Relaxed structures from a DFT study of an N vacancy near the interface of Si4O5N2 on Si(001)

They can include metastable forms and reference structures, such as a clean host or a free molecule. Learned potentials proposed many of the starting structures, and made any amorphous part.

A periodic cell (H6N21O54Si154, net moment 1 μB), relaxed in r2SCAN:
235
Lattice="11.5491 0 0 0 11.5491 0 -0.5436 -0.5228 28.8671" pbc="T T T"
O 10.919 7.313 0.159
O 0.431 11.361 0.373
Si 10.324 11.41 0.503
Si 9.302 3.831 0.552
O 5.173 6.101 0.591
Si 4.629 7.63 0.633
Si 2.211 3.58 0.657
Si 5.209 3.244 0.815
Si 9.465 7.46 0.989
Si 2.311 7.645 0.991
Si 4.374 11.269 1.049
Si 1.852 11.374 1.282
Si 9.525 1.781 1.806
O 5.526 8.154 1.881
Si 5.474 5.248 2.001
Si 1.805 5.568 2.001
Si 9.523 9.584 1.966
Si 5.359 1.476 2.236
Si 9.368 5.52 2.205
Si 1.814 1.89 2.29
Si 1.798 9.402 2.448
Si 5.438 9.711 2.433
Si 7.526 1.711 3.273
Si 11.303 1.878 3.422
Si 7.379 5.611 3.405
Si 11.395 5.576 3.408
Si 7.585 9.669 3.416
Si 3.648 5.573 3.497
Si 11.293 9.449 3.536
Si 3.632 1.806 3.743
Si 3.624 9.543 3.87
Si 7.458 3.658 4.731
Si 7.47 7.611 4.71
Si 7.562 -0.055 4.847
Si 11.318 7.492 4.829
Si 11.337 11.458 4.792
Si 11.338 3.729 4.862
Si 3.652 7.476 4.937
Si 3.638 3.759 4.984
Si 3.599 -0.07 5.103
Si 5.631 -0.11 6.245
Si 9.458 -0.095 6.212
Si 5.614 3.695 6.233
Si 9.376 3.719 6.167
Si 1.684 7.52 6.225
Si 9.371 7.533 6.152
Si 5.618 7.555 6.205
Si 1.624 -0.098 6.287
Si 1.682 3.72 6.277
Si 9.422 9.484 7.521
Si 1.687 1.802 7.634
Si 5.601 1.785 7.607
Si 9.432 1.81 7.58
Si 1.687 5.64 7.633
Si 5.627 5.636 7.581
Si 9.382 5.637 7.561
Si 1.677 9.479 7.551
Si 5.593 9.487 7.564
Si 3.653 1.767 8.931
Si 3.667 5.641 8.934
Si 3.624 9.501 8.88
Si 7.516 9.497 8.92
Si 11.33 9.49 8.921
Si 7.514 1.773 8.954
Si 11.334 1.797 8.981
Si 7.507 5.637 8.977
Si 11.304 5.643 8.967
Si 3.64 -0.159 10.288
Si 7.505 -0.15 10.326
Si 11.352 -0.152 10.323
Si 3.663 3.685 10.276
Si 7.501 3.687 10.296
Si 11.344 3.705 10.323
Si 3.639 7.605 10.266
Si 7.512 7.594 10.295
Si 11.347 7.6 10.298
Si 9.411 3.649 11.642
Si 1.751 3.666 11.65
Si 5.577 3.691 11.643
Si 9.438 7.618 11.649
Si 5.563 7.669 11.619
Si 1.747 -0.164 11.692
Si 5.546 -0.153 11.668
Si 9.434 -0.148 11.692
Si 1.729 7.568 11.667
Si 9.461 5.623 12.856
Si 5.523 5.704 12.856
Si 5.549 1.762 13.026
Si 1.744 5.595 12.973
Si 1.734 1.759 13.067
Si 9.427 1.763 13.07
Si 1.792 9.471 13.087
Si 5.601 9.531 13.118
Si 9.431 9.504 13.087
Si 7.499 5.782 14.056
Si -0.227 5.445 14.253
Si 3.685 5.679 14.319
Si -0.195 1.708 14.446
Si 7.466 1.726 14.393
Si 3.663 1.814 14.445
Si -0.163 9.427 14.401
Si 3.703 9.463 14.535
Si 7.542 9.629 14.524
Si 7.317 3.862 15.295
Si -0.132 7.372 15.526
Si 7.519 7.555 15.603
Si -0.187 -0.236 15.817
Si 3.734 -0.099 15.823
Si -0.271 3.616 15.831
Si 3.607 3.811 15.752
Si 3.729 7.478 15.884
Si 7.622 -0.016 16.062
Si 9.066 3.862 16.745
Si 5.617 4.443 16.815
Si 9.485 7.091 16.775
Si 1.676 6.884 16.927
Si 1.747 0.17 17.03
H 1.726 1.668 17.049
Si 5.775 6.796 16.962
Si 1.692 4.377 17.055
Si 5.588 -0.049 17.309
N 9.296 5.431 17.403
Si 9.682 -0.046 17.484
O 8.313 2.763 17.784
O 1.361 7.846 18.231
O 5.376 10.101 18.207
N 5.667 1.335 18.429
O 6.045 3.946 18.359
N 9.786 7.631 18.416
O 10.246 1.11 18.538
O 1.967 3.705 18.535
O 6.289 6.963 18.518
O 9.474 10.23 18.473
Si 6.913 2.594 18.612
Si 9.722 5.999 18.937
Si 1.855 -0.065 19.363
O 11.156 5.435 19.445
Si 9.397 8.927 19.429
O 3.423 8.656 19.549
Si 4.437 9.927 19.547
N 3.573 -0.114 19.611
Si 1.815 8.367 19.686
Si 4.554 1.31 19.783
Si 7.156 7.038 19.889
Si 10.879 1.31 20.038
N 1.056 1.476 19.95
Si 1.928 3.029 20.01
N 7.811 8.646 20.02
O 7.42 2.305 20.113
N 8.508 5.897 20.113
N 1.199 9.981 20.063
N 3.496 2.526 20.535
O 1.377 7.089 20.676
O 7.557 -0.316 20.816
Si 0.469 5.687 20.805
O 10.384 9.017 20.771
O 5.416 9.687 20.811
O 10.618 -0.015 20.919
O 10.161 2.492 20.892
H 6.169 6.8 20.941
O 1.345 4.281 20.964
Si 7.02 9.727 21.07
Si 7.055 1.176 21.242
Si -0.089 10.184 21.19
N 5.372 1.166 21.347
Si 9.048 5.617 21.716
Si 3.873 1.641 22.044
N 10.78 5.844 22.021
H 2.904 0.542 22.069
O 8.649 4.137 22.23
Si 9.275 2.652 22.265
O 8.015 1.637 22.462
O 8.143 6.676 22.534
O 7.318 9.247 22.602
O 0.558 10.365 22.68
O 5.681 7.353 23.335
Si 7.261 7.78 23.292
O 3.888 2.131 23.6
O 10.215 2.424 23.552
Si 11 6.139 23.709
H 1.299 4.705 23.752
O 10.864 7.727 24.058
Si 1.064 10.883 24.159
O 2.578 -0.076 24.346
H 7.108 4.365 24.331
N 0.898 5.447 24.312
O 3.273 8.059 24.33
O 9.689 5.514 24.453
O 0.134 0.564 24.636
Si 4.752 7.46 24.655
Si 3.621 1.074 24.848
Si 10.555 1.673 24.938
N 7.894 7.722 24.881
N 0.953 9.471 25.122
O 5.031 0.351 25.199
N 7.15 4.929 25.169
Si 8.425 6.066 25.306
Si 10.981 8.736 25.326
O 4.63 5.986 25.36
O 9.885 9.913 25.395
Si 2.262 8.483 25.547
O 9.291 0.922 25.616
N 5.442 8.58 25.751
N 7.378 10.544 25.889
O 11.056 2.807 25.963
Si 1.381 5.538 25.969
Si 7.121 8.823 25.964
O 3.106 1.911 26.135
Si 5.77 5.123 26.165
O 1.871 7.06 26.227
Si 8.991 10.997 26.212
Si 6.039 -0.055 26.41
O 2.493 4.433 26.378
O 10.934 7.908 26.708
O 3.029 9.367 26.663
N 5.123 3.659 26.797
N 8.902 6.163 26.933
Si 3.431 3.268 27.01
N 0.038 5.259 27.022
Si 4.555 9.128 27.1
O 6.529 1.279 27.188
Si -0.374 3.619 27.351
O 6.324 6.038 27.398
Si 10.488 6.517 27.426
O 7.495 8.405 27.497
O 5.224 10.56 27.489
O 9.286 10.961 27.814
Si 6.098 2.692 27.897
Si 7.65 6.82 27.919
O 0.729 2.825 28.215
O 4.557 8.004 28.243
O 9.893 3.589 28.303
O 7.438 3.403 28.455
H 1.191 7.405 28.534
N 3.203 2.987 28.725

A periodic cell (H6N21O54Si154, charge +1), relaxed in r2SCAN:
235
Lattice="11.5491 0 0 0 11.5491 0 -0.5436 -0.5228 28.8671" pbc="T T T"
O 10.921 7.289 0.158
O 0.372 11.376 0.351
Si 10.26 11.42 0.498
Si 2.2 3.585 0.64
Si 9.293 3.831 0.551
O 5.195 6.063 0.599
Si 4.631 7.583 0.652
Si 5.189 3.23 0.807
Si 9.469 7.44 0.985
Si 2.313 7.605 0.969
Si 4.436 11.206 1.164
Si 1.775 11.371 1.232
Si 9.524 1.787 1.809
O 5.517 8.089 1.928
Si 5.484 5.218 2.019
Si 1.8 5.553 2.006
Si 9.553 9.566 1.953
Si 9.374 5.51 2.208
Si 5.405 1.469 2.261
Si 1.826 1.884 2.259
Si 1.817 9.396 2.388
Si 5.59 9.652 2.412
Si 7.564 1.712 3.296
Si 11.317 1.865 3.411
Si 7.395 5.591 3.414
Si 11.399 5.569 3.409
Si 3.655 5.582 3.488
Si 11.327 9.455 3.519
Si 7.679 9.634 3.453
Si 3.633 1.809 3.73
Si 3.658 9.63 3.796
Si 7.508 7.582 4.729
Si 7.484 3.652 4.751
Si 11.351 7.495 4.814
Si 11.356 11.455 4.788
Si 7.584 -0.064 4.854
Si 11.365 3.72 4.856
Si 3.699 7.524 4.876
Si 3.663 3.769 4.975
Si 3.619 -0.045 5.112
Si 5.653 -0.11 6.25
Si 9.481 -0.099 6.217
Si 5.633 3.692 6.235
Si 9.407 3.71 6.172
Si 9.412 7.53 6.156
Si 1.728 7.551 6.191
Si 5.639 7.57 6.194
Si 1.637 -0.096 6.288
Si 1.708 3.716 6.269
Si 9.442 9.482 7.525
Si 1.708 1.806 7.635
Si 5.619 1.785 7.612
Si 9.454 1.806 7.585
Si 5.639 5.643 7.569
Si 9.417 5.633 7.559
Si 1.729 5.656 7.604
Si 1.698 9.484 7.551
Si 5.609 9.49 7.568
Si 3.67 1.766 8.934
Si 3.689 5.646 8.931
Si 3.64 9.504 8.883
Si 7.534 9.499 8.921
Si 11.35 9.492 8.922
Si 7.533 1.774 8.955
Si 11.355 1.798 8.982
Si 7.528 5.643 8.962
Si 11.344 5.653 8.952
Si 3.654 -0.157 10.292
Si -0.179 -0.15 10.325
Si 7.52 -0.148 10.328
Si -0.178 3.714 10.314
Si 3.679 3.689 10.274
Si 7.517 3.695 10.288
Si -0.182 7.602 10.297
Si 3.654 7.607 10.268
Si 7.528 7.595 10.292
Si 5.593 3.696 11.64
Si 9.431 3.659 11.63
Si 9.454 7.62 11.645
Si 5.579 7.671 11.619
Si 1.761 -0.162 11.697
Si 5.561 -0.15 11.669
Si 9.45 -0.144 11.692
Si 1.769 3.67 11.65
Si 1.745 7.57 11.669
Si 9.474 5.627 12.854
Si 5.534 5.707 12.856
Si 5.561 1.767 13.024
Si 1.754 5.598 12.975
Si 1.746 1.764 13.069
Si 9.441 1.771 13.063
Si 1.803 9.473 13.09
Si 5.613 9.534 13.119
Si 9.444 9.507 13.086
Si 7.51 5.785 14.054
Si -0.217 5.447 14.254
Si 3.693 5.682 14.319
Si -0.185 1.714 14.446
Si 7.478 1.732 14.388
Si 3.674 1.819 14.445
Si -0.154 9.43 14.403
Si 3.712 9.467 14.536
Si 7.553 9.633 14.523
Si 7.324 3.865 15.293
Si -0.127 7.374 15.529
Si 7.524 7.558 15.6
Si -0.183 -0.232 15.815
Si 3.738 -0.095 15.824
Si -0.266 3.619 15.835
Si 3.612 3.814 15.754
Si 3.733 7.482 15.883
Si 7.625 -0.009 16.061
Si 9.068 3.863 16.748
Si 5.623 4.448 16.812
Si 9.486 7.092 16.776
Si 1.68 6.888 16.931
Si 1.749 0.175 17.031
H 1.731 1.674 17.046
Si 5.777 6.801 16.958
Si 1.698 4.381 17.061
Si 5.588 -0.042 17.314
N 9.293 5.434 17.405
Si 9.682 -0.042 17.483
O 8.312 2.763 17.784
O 1.361 7.849 18.233
O 5.373 10.108 18.211
N 5.663 1.342 18.432
O 6.048 3.953 18.356
N 9.778 7.634 18.416
O 10.247 1.112 18.537
O 1.971 3.712 18.542
O 6.283 6.972 18.515
O 9.469 10.234 18.468
Si 6.912 2.599 18.613
Si 9.712 6.004 18.941
Si 1.851 -0.058 19.365
Si 9.389 8.933 19.426
O 11.144 5.439 19.45
Si 4.433 9.933 19.55
N 3.568 -0.107 19.614
O 3.419 8.662 19.554
Si 1.811 8.372 19.689
Si 4.549 1.317 19.787
Si 7.145 7.049 19.888
Si 10.875 1.316 20.038
N 1.052 1.483 19.953
Si 1.924 3.036 20.018
N 7.803 8.654 20.02
O 7.415 2.311 20.116
N 8.495 5.909 20.116
N 1.193 9.988 20.065
N 3.49 2.529 20.548
O 1.366 7.096 20.68
O 7.556 -0.31 20.818
Si 0.458 5.695 20.808
O 10.374 9.021 20.768
O 5.411 9.695 20.816
O 10.615 -0.007 20.925
O 10.153 2.498 20.889
H 6.157 6.815 20.942
O 1.335 4.289 20.97
Si 7.014 9.734 21.07
Si 7.05 1.18 21.242
Si -0.099 10.186 21.187
N 5.368 1.166 21.35
Si 9.03 5.626 21.718
N 10.763 5.857 22.023
H 2.899 0.538 22.078
Si 3.87 1.635 22.051
O 8.638 4.144 22.232
Si 9.264 2.659 22.258
O 8.006 1.642 22.464
O 8.119 6.672 22.552
O 7.311 9.252 22.606
O 0.538 10.348 22.686
Si 7.24 7.789 23.297
O 5.655 7.382 23.355
O 10.203 2.429 23.548
O 3.896 2.107 23.617
H 1.305 4.74 23.724
Si 10.981 6.147 23.707
O 10.835 7.733 24.07
Si 1.031 10.876 24.16
H 7.089 4.365 24.328
N 0.881 5.451 24.307
O 2.542 -0.08 24.356
O 3.248 8.082 24.358
O 9.676 5.518 24.462
O 0.092 0.548 24.641
Si 4.725 7.476 24.672
Si 3.59 1.06 24.858
Si 10.518 1.665 24.928
N 7.86 7.724 24.897
N 0.92 9.477 25.147
N 7.13 4.928 25.167
O 4.972 0.31 25.264
Si 8.405 6.067 25.303
Si 10.946 8.739 25.338
O 4.61 5.998 25.372
O 9.836 9.905 25.421
O 9.242 0.92 25.598
Si 2.226 8.486 25.57
N 5.409 8.588 25.792
N 7.321 10.537 25.937
O 11.023 2.787 25.967
Si 1.362 5.534 25.96
Si 7.093 8.814 25.989
O 3.075 1.911 26.139
Si 5.754 5.126 26.162
O 1.844 7.055 26.236
Si 8.941 11.005 26.213
O 2.481 4.439 26.383
Si 5.982 -0.074 26.471
O 10.91 7.907 26.722
O 2.988 9.342 26.72
N 5.109 3.657 26.797
N 8.883 6.155 26.934
Si 3.416 3.268 26.999
N 0.019 5.249 27.012
Si 4.519 9.112 27.139
O 6.488 1.261 27.235
Si -0.394 3.611 27.339
O 6.305 6.033 27.405
Si 10.471 6.506 27.419
O 7.475 8.395 27.521
O 5.146 10.561 27.593
O 9.227 10.99 27.819
Si 6.082 2.699 27.9
Si 7.636 6.806 27.924
O 0.714 2.823 28.207
O 9.881 3.583 28.304
O 4.556 8.01 28.304
O 7.421 3.402 28.465
H 1.205 7.374 28.51
N 3.191 2.981 28.721

A periodic cell (H6N21O54Si154, charge +1), relaxed in HSE06:
235
Lattice="11.5491 0 0 0 11.5491 0 -0.5436 -0.5228 28.8671" pbc="T T T"
O 10.92 7.272 0.15
O 0.361 11.377 0.372
Si 10.251 11.416 0.517
Si 2.199 3.588 0.645
Si 9.291 3.815 0.551
O 5.189 6.067 0.613
Si 4.629 7.585 0.672
Si 5.172 3.229 0.808
Si 9.473 7.432 0.976
Si 2.314 7.601 0.99
Si 4.424 11.195 1.202
Si 1.754 11.368 1.259
Si 9.527 1.784 1.826
O 5.518 8.086 1.944
Si 5.477 5.216 2.025
Si 1.805 5.549 2.025
Si 9.559 9.555 1.961
Si 9.376 5.503 2.204
Si 5.401 1.475 2.273
Si 1.834 1.888 2.268
Si 1.816 9.391 2.404
Si 5.601 9.646 2.425
Si 7.564 1.71 3.302
Si 11.322 1.863 3.42
Si 7.396 5.583 3.414
Si 11.398 5.564 3.414
Si 3.657 5.584 3.501
Si 11.326 9.449 3.532
Si 7.689 9.627 3.462
Si 3.635 1.812 3.743
Si 3.663 9.64 3.802
Si 7.511 7.575 4.731
Si 7.485 3.649 4.755
Si 11.35 7.487 4.821
Si 11.358 11.453 4.792
Si 7.586 -0.067 4.857
Si 11.366 3.718 4.863
Si 3.7 7.53 4.879
Si 3.664 3.772 4.985
Si 3.619 -0.041 5.122
Si 9.483 -0.1 6.218
Si 5.636 3.691 6.239
Si 9.407 3.708 6.175
Si 1.73 7.549 6.193
Si 9.412 7.525 6.16
Si 5.641 7.569 6.194
Si 1.636 -0.098 6.293
Si 5.657 -0.112 6.251
Si 1.708 3.717 6.275
Si 9.444 9.479 7.523
Si 1.708 1.805 7.636
Si 5.622 1.783 7.613
Si 9.455 1.804 7.586
Si 5.641 5.643 7.57
Si 9.418 5.63 7.562
Si 1.73 5.656 7.606
Si 1.699 9.482 7.551
Si 5.612 9.489 7.567
Si 3.672 1.764 8.931
Si 3.691 5.645 8.93
Si 3.642 9.503 8.879
Si 7.536 9.499 8.918
Si 11.351 9.491 8.92
Si 7.535 1.771 8.954
Si 11.355 1.796 8.982
Si 7.528 5.643 8.961
Si 11.344 5.652 8.951
Si -0.178 -0.152 10.321
Si 3.655 -0.159 10.289
Si 7.522 -0.15 10.325
Si -0.177 3.713 10.311
Si 3.681 3.687 10.268
Si 7.518 3.693 10.283
Si -0.181 7.602 10.293
Si 3.655 7.607 10.263
Si 7.529 7.595 10.289
Si 1.771 3.669 11.643
Si 5.595 3.692 11.632
Si 9.432 3.658 11.624
Si 9.455 7.622 11.64
Si 5.579 7.672 11.612
Si 1.762 -0.163 11.692
Si 5.562 -0.153 11.664
Si 9.452 -0.146 11.687
Si 1.745 7.57 11.663
Si 9.477 5.627 12.844
Si 5.534 5.704 12.841
Si 5.562 1.766 13.016
Si 1.757 5.598 12.965
Si 1.747 1.764 13.06
Si 9.442 1.772 13.055
Si 1.803 9.471 13.084
Si 5.614 9.532 13.113
Si 9.444 9.507 13.081
Si 7.51 5.784 14.035
Si -0.215 5.449 14.243
Si 3.698 5.679 14.305
Si -0.184 1.717 14.435
Si 7.48 1.73 14.377
Si 3.675 1.818 14.434
Si -0.154 9.43 14.397
Si 3.713 9.463 14.527
Si 7.552 9.633 14.516
Si 7.327 3.867 15.276
Si -0.125 7.372 15.522
Si 7.526 7.551 15.581
Si 3.614 3.814 15.737
Si -0.185 -0.226 15.803
Si 3.734 -0.095 15.81
Si -0.266 3.624 15.82
Si 3.74 7.473 15.866
Si 7.621 -0.008 16.051
Si 9.067 3.865 16.735
Si 5.625 4.447 16.791
Si 9.484 7.082 16.762
Si 5.785 6.797 16.944
Si 1.689 6.88 16.912
Si 1.747 0.191 17.013
H 1.729 1.691 17.008
Si 1.7 4.379 17.042
Si 5.579 -0.037 17.303
N 9.295 5.431 17.401
Si 9.68 -0.038 17.471
O 8.302 2.759 17.756
O 1.387 7.836 18.219
O 5.365 10.118 18.199
O 6.043 3.946 18.331
N 5.652 1.347 18.413
N 9.762 7.636 18.397
O 9.465 10.232 18.444
O 10.241 1.107 18.533
O 1.966 3.715 18.525
O 6.295 6.973 18.498
Si 6.906 2.596 18.59
Si 9.706 6.012 18.933
Si 1.85 -0.051 19.347
O 11.137 5.456 19.449
Si 9.387 8.938 19.408
O 3.424 8.67 19.549
Si 4.431 9.945 19.54
N 3.565 -0.099 19.597
Si 1.821 8.372 19.672
Si 4.543 1.325 19.769
N 1.05 1.488 19.933
Si 7.149 7.061 19.875
Si 10.876 1.31 20.03
Si 1.919 3.042 20
N 7.805 8.665 20.011
N 1.2 9.989 20.041
O 7.413 2.302 20.089
N 8.496 5.923 20.113
N 3.481 2.531 20.534
O 1.369 7.104 20.667
O 10.384 9.024 20.738
O 7.551 -0.308 20.832
Si 0.457 5.707 20.798
O 5.411 9.707 20.801
O 10.631 -0.015 20.912
O 10.154 2.478 20.896
O 1.331 4.299 20.949
H 6.155 6.831 20.926
Si 7.01 9.736 21.065
Si 7.042 1.186 21.225
Si -0.087 10.18 21.166
N 5.362 1.179 21.326
Si 9.032 5.634 21.712
Si 3.865 1.633 22.032
N 10.765 5.873 22.017
H 2.9 0.531 22.061
O 8.657 4.147 22.214
Si 9.259 2.655 22.256
O 7.985 1.662 22.449
O 8.105 6.664 22.548
O 7.295 9.239 22.596
O 0.549 10.332 22.667
Si 7.225 7.781 23.289
O 5.641 7.377 23.354
O 3.899 2.095 23.6
O 10.172 2.414 23.56
H 1.318 4.77 23.704
Si 10.973 6.151 23.705
O 10.824 7.73 24.081
Si 1.027 10.865 24.144
O 2.527 -0.071 24.342
H 7.088 4.355 24.337
N 0.867 5.445 24.305
O 9.664 5.522 24.447
O 3.245 8.065 24.363
O 0.07 0.523 24.616
Si 4.722 7.466 24.677
Si 3.587 1.057 24.844
Si 10.509 1.643 24.93
N 7.842 7.72 24.89
N 0.92 9.468 25.136
N 7.13 4.924 25.17
O 4.959 0.295 25.258
Si 8.399 6.069 25.293
Si 10.946 8.732 25.349
O 4.619 5.991 25.377
O 9.829 9.886 25.456
O 9.243 0.898 25.615
Si 2.22 8.469 25.569
N 5.398 8.579 25.799
N 7.311 10.53 25.949
O 11.033 2.752 25.973
Si 1.352 5.52 25.954
Si 7.082 8.807 25.989
O 3.085 1.915 26.124
Si 5.759 5.12 26.167
O 1.837 7.039 26.233
Si 8.932 10.991 26.236
O 2.474 4.43 26.377
Si 5.963 -0.086 26.471
O 10.927 7.894 26.726
O 2.977 9.319 26.723
N 5.108 3.656 26.804
N 8.885 6.162 26.92
Si 3.415 3.266 26.993
N 0.008 5.23 27.001
Si 4.507 9.102 27.145
O 6.457 1.252 27.233
Si -0.406 3.593 27.336
O 6.314 6.021 27.412
Si 10.473 6.495 27.412
O 7.468 8.386 27.516
O 5.123 10.555 27.591
O 9.211 10.983 27.842
Si 6.066 2.687 27.905
Si 7.643 6.803 27.915
O 0.692 2.829 28.233
O 9.856 3.564 28.282
O 4.547 8.017 28.325
O 7.406 3.366 28.491
H 1.21 7.355 28.527
N 3.181 2.979 28.713

A periodic cell (H6N21O54Si154, charge +1), relaxed in HSE06:
235
Lattice="11.5491 0 0 0 11.5491 0 -0.5436 -0.5228 28.8671" pbc="T T T"
O 10.9 7.243 0.19
O 3.236 11.222 0.205
O 0.346 11.321 0.279
Si 10.258 11.394 0.528
Si 2.191 3.551 0.627
Si 9.297 3.796 0.56
O 5.093 6.048 0.55
Si 4.503 7.554 0.62
Si 4.836 11.207 0.621
Si 5.178 3.327 0.822
Si 9.452 7.416 1.009
Si 2.219 7.566 1.038
Si 1.793 11.316 1.085
O 5.552 8.087 1.747
Si 9.558 1.766 1.827
Si 5.433 5.284 2.013
Si 1.762 5.496 2.022
Si 9.541 9.549 1.968
Si 5.451 1.463 2.076
Si 1.832 1.802 2.188
Si 9.332 5.48 2.219
Si 5.54 9.642 2.264
Si 1.786 9.414 2.379
Si 7.56 1.695 3.24
Si 11.357 1.837 3.403
Si 11.367 5.532 3.416
Si 7.352 5.599 3.408
Si 7.613 9.638 3.387
Si 3.62 5.561 3.491
Si 11.318 9.443 3.528
Si 3.675 1.707 3.603
Si 3.673 9.567 3.711
Si 7.463 3.633 4.713
Si 7.478 7.596 4.702
Si 7.564 -0.076 4.809
Si 11.367 3.684 4.85
Si 11.338 7.475 4.803
Si 11.354 11.438 4.783
Si 3.691 3.678 4.89
Si 3.685 7.511 4.857
Si 3.64 11.441 5.035
Si 9.393 3.684 6.139
Si 9.392 7.523 6.128
Si 9.463 -0.111 6.183
Si 1.739 3.673 6.22
Si 5.626 3.659 6.206
Si 1.722 7.529 6.173
Si 5.622 7.551 6.177
Si 1.664 11.426 6.242
Si 5.647 11.419 6.217
Si 5.635 5.617 7.54
Si 9.405 5.615 7.523
Si 1.701 9.468 7.525
Si 5.606 9.475 7.546
Si 9.433 9.472 7.499
Si 1.72 1.774 7.599
Si 5.614 1.76 7.589
Si 9.439 1.787 7.56
Si 1.742 5.62 7.562
Si 3.67 1.748 8.916
Si 7.527 1.756 8.938
Si 11.357 1.776 8.943
Si 3.689 5.628 8.908
Si 7.523 5.624 8.936
Si 11.346 5.626 8.906
Si 3.639 9.492 8.864
Si 7.53 9.486 8.901
Si 11.349 9.483 8.891
Si 3.655 7.593 10.245
Si -0.179 -0.163 10.3
Si 3.654 -0.172 10.279
Si 7.518 -0.163 10.313
Si -0.177 3.694 10.279
Si 3.68 3.674 10.253
Si 7.516 3.68 10.268
Si -0.179 7.583 10.256
Si 7.526 7.579 10.269
Si 9.436 3.647 11.605
Si 1.766 3.661 11.626
Si 5.594 3.684 11.622
Si 1.741 7.561 11.643
Si 9.46 7.608 11.615
Si 5.579 7.661 11.599
Si 1.758 -0.171 11.68
Si 5.561 -0.161 11.657
Si 9.453 -0.154 11.673
Si 9.483 5.618 12.829
Si 5.535 5.696 12.836
Si 1.745 1.758 13.05
Si 5.562 1.759 13.012
Si 9.444 1.764 13.045
Si 1.756 5.592 12.953
Si 1.799 9.463 13.073
Si 5.615 9.522 13.105
Si 9.448 9.495 13.065
Si 7.516 5.78 14.025
Si -0.212 5.45 14.24
Si 3.696 5.677 14.3
Si -0.183 1.717 14.432
Si 7.484 1.729 14.374
Si 3.671 1.816 14.431
Si -0.155 9.426 14.396
Si 3.712 9.459 14.52
Si 7.558 9.625 14.508
Si 7.337 3.868 15.274
Si -0.122 7.371 15.528
Si 7.537 7.544 15.579
Si 3.614 3.815 15.738
Si -0.184 -0.225 15.806
Si 3.731 -0.099 15.81
Si -0.26 3.627 15.819
Si 3.744 7.472 15.866
Si 7.626 -0.011 16.049
Si 9.074 3.868 16.74
Si 5.63 4.45 16.785
Si 9.49 7.079 16.775
Si 5.795 6.8 16.947
Si 1.694 6.89 16.925
Si 1.746 0.182 17.025
H 1.732 1.683 17.03
Si 1.704 4.384 17.05
Si 5.581 -0.035 17.3
N 9.301 5.428 17.423
Si 9.685 -0.036 17.482
O 8.309 2.754 17.754
O 1.395 7.85 18.235
O 5.369 10.126 18.207
O 6.049 3.951 18.327
N 5.655 1.351 18.413
N 9.766 7.638 18.413
O 1.962 3.724 18.539
O 6.315 6.978 18.501
O 9.479 10.233 18.457
O 10.243 1.1 18.561
Si 6.91 2.6 18.585
Si 9.71 6.016 18.954
Si 1.85 -0.046 19.367
Si 9.397 8.943 19.423
O 11.138 5.465 19.482
Si 4.438 9.957 19.549
N 3.567 -0.089 19.607
O 3.433 8.682 19.565
Si 1.83 8.383 19.691
Si 4.545 1.335 19.768
Si 7.157 7.072 19.885
N 1.053 1.496 19.952
Si 1.92 3.053 20.014
N 7.813 8.677 20.028
Si 10.881 1.312 20.055
O 7.415 2.317 20.088
N 8.506 5.941 20.144
N 1.212 9.996 20.088
N 3.486 2.54 20.543
O 1.386 7.113 20.685
O 7.567 -0.29 20.841
Si 0.467 5.724 20.823
O 10.388 9.033 20.76
O 5.421 9.726 20.811
O 10.152 2.483 20.914
H 6.16 6.843 20.934
O 10.654 -0.004 20.961
O 1.336 4.309 20.971
Si 7.021 9.755 21.075
Si 7.046 1.204 21.223
Si -0.081 10.18 21.211
N 5.367 1.183 21.323
Si 9.051 5.668 21.743
Si 3.878 1.638 22.035
H 2.902 0.545 22.077
N 10.784 5.924 22.052
O 8.688 4.177 22.247
Si 9.257 2.671 22.27
O 7.967 1.696 22.456
O 8.125 6.703 22.582
O 7.303 9.273 22.614
O 0.522 10.306 22.74
O 5.639 7.404 23.322
Si 7.224 7.815 23.305
O 3.943 2.084 23.612
O 10.154 2.394 23.578
H 1.364 4.855 23.726
Si 10.999 6.216 23.738
O 10.882 7.794 24.152
Si 1.005 10.879 24.201
O 2.498 -0.036 24.349
H 7.129 4.371 24.335
N 0.887 5.503 24.337
O 3.206 8.034 24.314
O 9.681 5.596 24.473
Si 4.701 7.464 24.627
O 0.03 0.519 24.683
Si 3.558 1.083 24.856
N 7.787 7.745 24.929
Si 10.449 1.634 24.962
N 7.153 4.936 25.171
O 4.87 0.237 25.341
O 4.64 5.996 25.341
Si 8.398 6.105 25.315
N 0.978 9.525 25.28
Si 10.984 8.767 25.446
O 9.815 9.885 25.532
O 9.167 0.875 25.614
Si 2.31 8.501 25.621
N 5.318 8.612 25.776
O 10.926 2.762 26.004
Si 1.364 5.567 25.989
Si 6.997 8.791 26.048
O 3.051 1.959 26.111
Si 5.766 5.117 26.15
N 7.227 10.515 26.055
O 1.857 7.087 26.294
Si 8.878 10.982 26.283
O 2.495 4.482 26.389
Si 5.871 -0.116 26.546
N 5.116 3.644 26.77
O 10.939 7.912 26.806
N 8.874 6.198 26.942
Si 3.412 3.295 26.997
N 0.007 5.249 27.008
Si 4.167 9.013 26.963
Si -0.406 3.611 27.35
O 6.294 1.181 27.378
O 6.293 6.007 27.416
Si 10.465 6.499 27.453
O 7.362 8.366 27.572
O 4.857 10.488 27.682
Si 6.051 2.718 27.93
O 9.136 11.002 27.881
Si 7.615 6.787 27.952
O 0.729 2.819 28.168
O 4.207 7.999 28.206
O 7.478 3.292 28.395
O 9.92 3.633 28.375
H 1.164 7.304 28.552
N 3.188 2.992 28.705
